Relaxed surfaces of LiTbS2 (R-3m)

Miller indices refer to the conventional cell with roughly a = 3.9 Å, c = 18.4 Å. A slab's termination, or an adsorbate's site, needn't be the most stable one. Unless it was free, the lattice is the bulk crystal's, which may come from another functional.

A (0001) slab (6 Li, 12 S and 6 Tb atoms), relaxed in r2SCAN:
24
Lattice="3.9245 0 0 0 6.7975 0 0 0 33.9139" pbc="T T F"
Li 0 0.072 8.309
S 1.962 5.736 9.175
S 0 2.211 9.288
Tb 0 4.5 10.716
Tb 1.962 1.153 10.852
S 1.962 3.449 12.311
S 0 6.744 12.344
Li 1.962 5.654 13.834
Li 0 2.278 13.908
S 1.962 1.136 15.407
S 0 4.529 15.413
Tb 0 0 16.957
Tb 1.962 3.399 16.957
S 0 2.269 18.501
S 1.962 5.662 18.507
Li 0 4.519 20.006
Li 1.962 1.143 20.08
S 0 0.053 21.57
S 1.962 3.349 21.603
Tb 1.962 5.644 23.062
Tb 0 2.298 23.198
S 0 4.587 24.626
S 1.962 1.062 24.739
Li 0 6.726 25.605

A (0001) slab (3 Li, 6 S and 3 Tb atoms), relaxed in r2SCAN with the first 6 atoms held:
12
Lattice="3.9245 0 0 -1.9623 3.3987 0 0 0 32.3721" pbc="T T F"
S 0 0 12.326
Li 0 2.266 13.868
S 1.962 1.133 15.41
Tb 0 0 16.957
S 0 2.266 18.504
Li 1.962 1.133 20.046
Li 0 0 8.373
S 0 2.266 9.081
Tb 1.962 1.133 10.845
S 0 0 21.427
Tb 0 2.266 23.082
S 1.962 1.133 24.479

A (10-17) slab (14 Li, 28 S and 14 Tb atoms), relaxed in r2SCAN:
56
Lattice="7.849 0 0 -1.9623 10.0528 0 0 0 30.0009" pbc="T T F"
Li 5.886 9.542 8.077
S -0.062 8.081 8.212
S 3.991 8.078 8.218
Tb 1.961 6.331 8.857
Tb 5.894 6.251 8.964
S 0.035 4.491 9.244
S 3.894 4.502 9.239
Li 5.791 2.901 9.947
Li 2.009 2.969 9.94
S -0.003 0.843 10.193
S 3.931 0.895 10.318
Tb 0.029 9.094 10.751
Tb 3.9 9.085 10.758
S 1.96 7.215 11.34
S 5.894 7.234 11.403
Li 0.024 5.312 11.787
Li 3.902 5.333 11.817
S 1.959 3.522 12.408
S 5.889 3.522 12.39
Tb -0.001 1.665 12.886
Tb 3.925 1.656 12.921
S -0.01 9.874 13.401
S 3.935 9.872 13.41
Li 5.902 8.049 13.941
Li 1.947 8.037 13.986
S 0.009 6.216 14.511
S 3.915 6.199 14.469
Tb 1.961 4.349 15.013
Tb 5.888 4.366 14.988
S -0.009 2.5 15.49
S 3.934 2.517 15.532
Li 5.902 0.678 16.015
Li 1.947 0.667 16.06
S 1.951 8.896 16.591
S 5.897 8.894 16.6
Tb 0.001 7.051 17.115
Tb 3.924 7.06 17.08
S 1.96 5.193 17.611
S 5.89 5.193 17.593
Li -0.024 3.403 18.214
Li 3.948 3.382 18.184
S 1.955 1.482 18.598
S 5.889 1.5 18.66
Tb 1.986 9.683 19.243
Tb 5.858 9.674 19.25
S 3.918 7.821 19.683
S 0.003 7.872 19.808
Li 5.84 5.746 20.061
Li 2.058 5.814 20.054
S -0.035 4.224 20.757
S 3.955 4.213 20.762
Tb 1.955 2.464 21.037
Tb 5.889 2.384 21.144
S 0.062 0.634 21.789
S 3.858 0.638 21.783
Li 0.001 9.227 21.924

A (10-14) slab (6 Li, 12 S and 6 Tb atoms), relaxed in r2SCAN:
24
Lattice="3.9245 0 0 0 7.6618 0 0 0 29.0857" pbc="T T F"
S 0 7.595 7.644
S 0 3.691 7.672
Tb 1.962 1.762 7.804
Li 1.962 5.851 7.869
Li 0 7.647 10.3
S 1.962 1.917 10.441
Tb 0 3.856 10.392
S 1.962 5.765 10.427
S 0 0.103 13.177
Li 1.962 2.016 13.208
S 0 3.925 13.151
Tb 1.962 5.849 13.175
Tb 0 0.182 15.91
S 1.962 2.106 15.935
Li 0 4.015 15.877
S 1.962 5.928 15.909
S 0 4.113 18.645
S 0 0.266 18.659
Tb 1.962 2.175 18.694
Li 1.962 6.045 18.785
Li 0 0.179 21.217
Tb 0 4.269 21.282
S 1.962 2.339 21.414
S 1.962 6.098 21.442

A (1 0 -1 10) slab (7 Li, 14 S and 7 Tb atoms), relaxed in r2SCAN:
28
Lattice="3.9245 0 0 0 12.9041 0 0 0 26.7749" pbc="T T F"
S 0 2.004 7.704
Tb 1.962 0.418 8.612
Li 0 6.707 9.025
S 1.962 5.307 9.261
S 0 11.57 9.325
Tb 0 3.43 9.932
Li 1.962 10.275 10.25
S 1.962 1.76 10.917
S 0 8.165 10.942
Li 0 12.865 11.597
Tb 1.962 6.385 11.803
S 0 4.648 12.493
S 1.962 11.176 12.589
Li 1.962 2.984 13.387
Tb 0 9.436 13.387
S 1.962 7.696 14.185
S 0 1.32 14.282
Tb 1.962 12.487 14.972
Li 0 6.007 15.178
S 0 10.707 15.833
S 1.962 4.208 15.858
Li 1.962 8.597 16.525
Tb 0 2.538 16.843
S 0 7.302 17.45
S 1.962 0.661 17.514
Li 0 12.165 17.75
Tb 1.962 5.55 18.163
S 0 3.964 19.071
